Relaxed point defects in Na4ZnO3 (C2/m)

Each is one defect in a periodic cell, named by the atoms that it adds and removes. Nearby atoms may have rearranged, and its site needn't be the most stable one. Unless it was free, the lattice is the bulk crystal's, which may come from another functional.

One O vacancy (Na32O23Zn8, charge +2), relaxed in r2SCAN:
63
Lattice="-5.3962 -5.3508 6.3534 -5.3962 5.3508 6.3534 -7.6739 -5.3508 -6.4669" pbc="T T T"
Na -7.498 -3.62 -3.932
Na -10.004 -6.926 -2.634
Na -10 -3.778 -2.632
O -7.833 -3.669 -1.7
O -11.073 -1.729 -1.626
O -4.53 -1.698 -1.576
O -10.704 -5.352 -1.225
Na -12.229 -7.008 -1.08
Na -12.229 -3.695 -1.078
Na -8.765 -1.714 -1.056
Zn -8.621 -5.351 -0.955
Na -5.63 -3.623 -0.978
Na -10.529 -8.567 0.6
Na -10.533 -2.122 0.598
Zn -10.965 -5.351 0.777
Na -7.434 -3.621 0.842
Zn -7.683 0.002 0.785
Na -4.272 -1.798 0.857
Zn -1.541 -0.003 0.959
O -8.921 -5.351 1.054
O -5.621 0.006 1.115
O -11.817 -7.038 1.478
O -11.81 -3.659 1.475
O -8.507 -1.695 1.462
O -5.264 -3.669 1.605
O -1.977 -1.73 1.572
Na -12.903 -1.735 2.422
Na -6.365 -1.545 2.53
Na -6.359 1.556 2.53
Na -9.526 -6.871 2.569
Na -9.518 -3.831 2.565
Na -12.034 -6.882 3.719
Na -12.025 -3.824 3.711
Na -8.898 -1.537 3.711
Na -8.892 1.528 3.704
Na -5.691 -3.755 3.837
O -16.462 -3.621 4.723
O -13.234 -1.684 4.656
O -9.92 -3.656 4.776
O -6.73 -1.69 4.773
O -6.728 1.684 4.774
O -12.768 -5.35 5.135
Zn -17.115 -5.349 5.103
O -9.599 -0.002 5.188
Na -14.159 -3.638 5.301
Na -11.029 -1.732 5.379
Zn -10.724 -5.351 5.48
O -6.049 -5.352 5.527
Na -7.75 -3.532 5.489
Zn -7.572 -0.003 5.477
Na -7.757 3.523 5.487
Na -9.661 -3.541 7.21
Na -12.83 -1.726 7.2
Na -6.339 -1.673 7.244
Zn -9.876 0.001 7.21
Na -6.332 1.66 7.249
O -7.815 -0.002 7.494
O -13.898 -3.65 7.813
O -7.369 -3.626 7.928
O -10.662 -1.676 7.965
Na -8.503 -1.586 8.9
Na -8.501 1.59 8.891
Na -11.086 -1.6 10.198

One Na vacancy (Na31O24Zn8, charge -1), relaxed in r2SCAN:
63
Lattice="-5.3962 -5.3508 6.3534 -5.3962 5.3508 6.3534 -7.6739 -5.3508 -6.4669" pbc="T T T"
Na -9.59 -4.091 -2.942
Na -10.005 -7.024 -2.597
O -11.114 -1.588 -1.727
O -4.54 -1.745 -1.566
O -7.789 -3.712 -1.526
O -10.64 -5.313 -1.298
Na -12.053 -3.564 -1.157
Na -12.138 -7.022 -0.972
Na -8.951 -1.839 -0.998
Zn -8.613 -5.38 -0.879
Na -5.599 -3.636 -0.924
Na -2.288 -1.695 -0.866
Zn -10.929 -5.258 0.721
Na -10.774 -1.699 0.767
Zn -7.732 -0.049 0.774
Na -7.423 -3.627 0.858
Na -4.139 -1.713 0.903
Zn -1.094 0.126 0.858
O -12.181 0.009 0.992
Na -10.894 -8.938 1.136
O -8.873 -5.333 1.116
O -5.689 -0.035 1.07
O -11.731 -6.883 1.435
O -11.728 -3.596 1.424
O -5.183 -3.667 1.536
O -8.529 -1.73 1.489
O -1.928 -1.605 1.609
Na -9.617 -3.7 2.465
Na -6.342 -1.604 2.483
Na -9.672 -6.761 2.587
Na -12.854 -1.265 2.641
Na -6.34 1.519 2.56
Na -12.262 -7.233 3.64
Na -12.231 -3.874 3.637
Na -8.854 -1.492 3.704
Na -5.578 -3.686 3.799
Na -8.843 1.636 3.823
O -10.039 -3.714 4.705
O -16.517 -3.577 4.669
O -6.684 -1.679 4.726
O -13.258 -1.762 4.8
O -6.673 1.703 4.806
O -12.89 -5.455 5.102
O -6.302 -5.286 5.161
O -9.546 -0.016 5.184
Zn -10.853 -5.433 5.384
Zn -17.291 -5.272 5.372
Na -7.798 -3.592 5.385
Na -11.034 -1.775 5.397
Na -14.365 -3.658 5.488
Zn -7.457 -0.013 5.506
Na -9.69 -3.639 7.12
Na -12.908 -1.803 7.22
Zn -9.798 -0.029 7.182
Na -6.251 1.83 7.246
Na -6.249 -1.832 7.322
O -7.722 -0.034 7.492
O -7.525 -3.63 7.734
O -10.668 -1.712 7.836
O -13.928 -3.728 7.899
Na -8.473 -1.722 8.836
Na -8.424 1.481 8.941
Na -10.98 -1.45 10.064

One Zn vacancy (Na32O24Zn7, charge -2), relaxed in r2SCAN:
63
Lattice="-5.3962 -5.3508 6.3534 -5.3962 5.3508 6.3534 -7.6739 -5.3508 -6.4669" pbc="T T T"
Na -7.414 -3.785 -3.899
Na -9.913 -7.066 -2.571
Na -9.913 -3.651 -2.569
O -11.145 -1.711 -1.682
O -7.788 -3.654 -1.618
O -4.574 -1.726 -1.593
O -10.676 -5.36 -1.309
Na -12.197 -7.039 -1.131
Na -12.176 -3.668 -1.112
Zn -8.621 -5.352 -0.956
Na -2.398 -1.711 -0.962
Na -5.618 -3.577 -0.884
Na -8.523 -1.61 -0.587
Na -10.719 -8.871 0.701
Zn -10.992 -5.354 0.704
Na -10.727 -1.82 0.713
Zn -1.14 0.001 0.849
O -8.966 -5.348 1.031
Na -7.444 -3.744 0.96
Na -4.109 -1.765 0.964
O -12.156 0.002 1.003
O -5.336 0.004 1.138
O -11.841 -7.022 1.376
O -11.837 -3.678 1.369
O -5.21 -3.682 1.512
O -8.673 -2.049 1.644
O -1.891 -1.709 1.581
Na -6.642 -1.364 2.261
Na -6.629 1.377 2.272
Na -9.676 -6.851 2.517
Na -9.683 -3.841 2.505
Na -12.824 -1.551 2.467
Na -12.108 -6.948 3.636
Na -12.118 -3.773 3.621
Na -5.652 -3.68 3.737
Na -8.957 -1.645 3.781
Na -8.953 1.633 3.781
O -16.543 -3.64 4.662
O -13.19 -1.703 4.744
O -6.738 -1.701 4.733
O -6.722 1.692 4.737
O -9.971 -3.635 4.751
O -12.727 -5.357 4.899
O -6.314 -5.355 5.16
O -9.585 -0.006 5.169
Zn -17.312 -5.349 5.339
Na -7.793 -3.651 5.387
Zn -7.527 -0.002 5.404
Zn -10.858 -5.355 5.536
Na -11.017 -1.787 5.466
Na -13.89 -3.744 5.78
Na -6.335 -1.746 7.185
Zn -9.799 0.001 7.162
Na -6.326 1.744 7.184
Na -9.498 -3.585 7.317
Na -12.831 -1.589 7.321
O -7.753 0.003 7.445
O -7.285 -3.64 7.937
O -10.601 -1.668 7.871
O -14.058 -3.29 8.002
Na -8.424 -1.507 8.947
Na -8.427 1.526 8.935
Na -11.047 -1.679 10.1

One interstitial O atom (Na32O25Zn8, charge -2), relaxed in r2SCAN:
65
Lattice="-5.3962 -5.3508 6.3534 -5.3962 5.3508 6.3534 -7.6739 -5.3508 -6.4669" pbc="T T T"
Na -7.429 -3.75 -3.913
Na -10.027 -3.766 -2.664
Na -10.027 -6.959 -2.64
O -7.846 -3.672 -1.718
O -10.995 -1.701 -1.639
O -4.693 -1.709 -1.588
O -10.893 -5.355 -1.384
Na -2.399 -1.407 -1.338
Na -12.216 -7.189 -1.071
Na -12.212 -3.523 -1.073
Zn -8.647 -5.352 -1.037
Na -5.705 -3.602 -0.885
Na -8.797 -1.838 -0.858
Zn -11.109 -5.349 0.656
O -9.139 -5.349 0.811
Na -4.086 -1.751 0.791
Na -10.642 -1.839 0.867
Zn -7.683 0.002 0.862
Zn -1.13 -0.001 0.942
O -5.595 0.003 1.126
Na -7.412 -3.918 1.237
O -11.965 -0.003 1.179
O -11.862 -7.047 1.439
O -11.87 -3.655 1.431
O -5.103 -3.638 1.49
O -8.404 -1.745 1.509
O -1.949 -1.672 1.628
Na -12.834 -1.597 2.445
Na -6.259 -1.616 2.525
Na -6.261 1.619 2.525
Na -9.491 -6.665 2.605
Na -9.483 -4.079 2.637
O -7.599 -5.353 3.136
Na -5.711 -4.075 3.626
Na -12.198 -6.902 3.682
Na -12.199 -3.802 3.676
Na -8.93 -1.617 3.734
Na -8.918 1.619 3.747
O -13.239 -1.682 4.642
O -16.378 -3.659 4.724
O -10.087 -3.642 4.776
O -6.779 -1.738 4.752
O -6.777 1.755 4.753
Na -7.771 -3.895 5.04
O -9.59 -0.002 5.138
O -12.866 -5.35 5.181
O -6.045 -5.346 5.443
Zn -7.503 0.006 5.404
Zn -17.146 -5.354 5.489
Zn -10.839 -5.353 5.474
Na -14.184 -3.511 5.507
Na -11.103 -1.748 5.475
Na -9.481 -3.601 7.144
Na -6.384 -1.818 7.127
Zn -9.745 0.001 7.143
Na -6.393 1.847 7.12
Na -16.037 -3.52 7.223
O -7.719 0.007 7.439
Na -12.793 -1.418 7.602
O -10.496 -1.71 7.848
O -13.798 -3.599 7.87
O -7.335 -3.664 7.96
Na -8.397 -1.546 8.938
Na -8.389 1.553 8.942
Na -11.106 -1.312 10.004

One interstitial Zn atom (Na32O24Zn9, charge +2), loosely relaxed in r2SCAN:
65
Lattice="-5.3962 -5.3508 6.3534 -5.3962 5.3508 6.3534 -7.6739 -5.3508 -6.4669" pbc="T T T"
Na -7.49 -3.733 -3.878
Na -10.014 -6.888 -2.48
Na -10.011 -3.814 -2.476
O -7.85 -3.651 -1.617
O -11.129 -1.703 -1.597
O -4.56 -1.713 -1.605
Na -5.623 -3.707 -1.05
Na -2.313 -1.572 -1.089
Na -8.937 -1.67 -1.041
Na -12.102 -7.086 -0.88
O -10.593 -5.352 -0.871
Na -12.103 -3.617 -0.87
Zn -8.528 -5.348 -0.75
Na -7.417 -3.266 0.639
Na -4.255 -1.842 0.837
Na -10.805 -1.631 0.807
Zn -7.745 0.003 0.768
O -12.54 -0.001 0.87
Zn -11.358 -5.35 0.97
O -5.654 0.005 1.094
O -8.177 -5.346 1.301
Zn -1.455 0 1.279
O -11.829 -7.101 1.52
O -11.824 -3.599 1.523
O -8.59 -1.638 1.518
O -5.322 -3.8 1.57
O -2.109 -1.722 1.686
Zn -6.484 -5.355 2.307
Na -9.506 -6.891 2.409
Na -9.506 -3.804 2.406
Na -12.892 -1.619 2.482
Na -6.434 -1.446 2.573
Na -6.429 1.462 2.569
Na -12.088 -6.943 3.771
Na -12.085 -3.759 3.775
Na -5.437 -3.391 3.848
Na -8.87 -1.632 3.779
Na -8.865 1.623 3.776
O -6.306 -5.353 4.303
O -9.955 -3.642 4.747
O -13.253 -1.697 4.738
O -16.523 -3.65 4.751
O -6.656 -1.706 4.821
O -6.652 1.706 4.822
O -12.822 -5.351 5.144
O -9.498 -0.005 5.132
Zn -17.486 -5.35 5.236
Na -7.71 -3.775 5.256
Na -14.332 -3.676 5.312
Na -11.026 -1.652 5.3
Zn -7.426 0.001 5.444
Zn -10.746 -5.352 5.453
Na -12.817 -2.074 6.989
Zn -9.659 0.003 7.079
Na -16.202 -3.719 7.155
Na -9.644 -3.506 7.184
Na -6.423 -1.839 7.212
Na -6.417 1.832 7.218
O -7.719 -0.001 7.486
O -13.985 -3.706 7.87
O -10.715 -1.553 7.92
O -7.504 -3.63 8.043
Na -8.434 -1.526 8.985
Na -8.432 1.531 8.981
Na -10.828 -1.963 10.205

Zn in place of one Na atom (Na31O24Zn9, charge +1), loosely relaxed in r2SCAN:
64
Lattice="-5.3962 -5.3508 6.3534 -5.3962 5.3508 6.3534 -7.6739 -5.3508 -6.4669" pbc="T T T"
Na -7.492 -3.822 -3.812
Na -9.958 -6.846 -2.712
Na -10.013 -3.742 -2.638
O -11.127 -1.695 -1.695
O -7.827 -3.627 -1.61
O -4.597 -1.687 -1.619
O -10.685 -5.331 -1.26
Na -12.167 -7.004 -1.064
Zn -8.597 -5.331 -0.95
Na -12.19 -3.602 -1.02
Na -8.897 -1.736 -1.019
Na -5.608 -3.577 -0.916
Na -2.376 -1.777 -0.938
Zn -10.816 -8.928 0.72
Zn -10.902 -5.34 0.719
Zn -7.755 -0.031 0.744
Na -10.67 -1.754 0.827
Na -7.432 -3.625 0.874
Na -4.179 -1.721 0.909
Zn -1.238 0.041 0.855
O -8.891 -5.377 1.058
O -5.713 0.028 1.081
O -11.982 0.149 1.068
O -11.659 -7.229 1.361
O -11.754 -3.7 1.45
O -8.496 -1.695 1.52
O -1.908 -1.666 1.541
O -5.194 -3.641 1.624
Na -12.814 -1.499 2.435
Na -9.596 -6.929 2.502
Na -9.581 -3.825 2.523
Na -6.367 -1.545 2.529
Na -6.272 1.555 2.562
Na -8.954 1.452 3.627
Na -12.127 -6.907 3.656
Na -12.106 -3.746 3.708
Na -8.894 -1.588 3.775
Na -5.617 -3.728 3.869
O -13.222 -1.676 4.675
O -6.742 1.684 4.735
O -9.976 -3.641 4.758
O -6.716 -1.704 4.789
O -16.491 -3.626 4.922
O -12.838 -5.352 5.104
O -9.577 0.011 5.205
O -6.277 -5.347 5.262
Na -14.251 -3.607 5.281
Zn -17.312 -5.415 5.405
Zn -10.785 -5.353 5.43
Na -7.779 -3.609 5.427
Na -11.023 -1.708 5.411
Zn -7.533 0.01 5.484
Na -12.916 -1.824 7.135
Na -9.617 -3.606 7.179
Na -6.303 -1.765 7.213
Zn -9.854 0.013 7.21
Na -6.332 1.731 7.282
O -7.779 -0.012 7.506
O -14.256 -3.682 7.655
O -7.374 -3.641 7.923
O -10.686 -1.718 7.854
Na -8.505 -1.641 8.851
Na -8.47 1.446 9.071
Na -11.049 -1.492 10.081
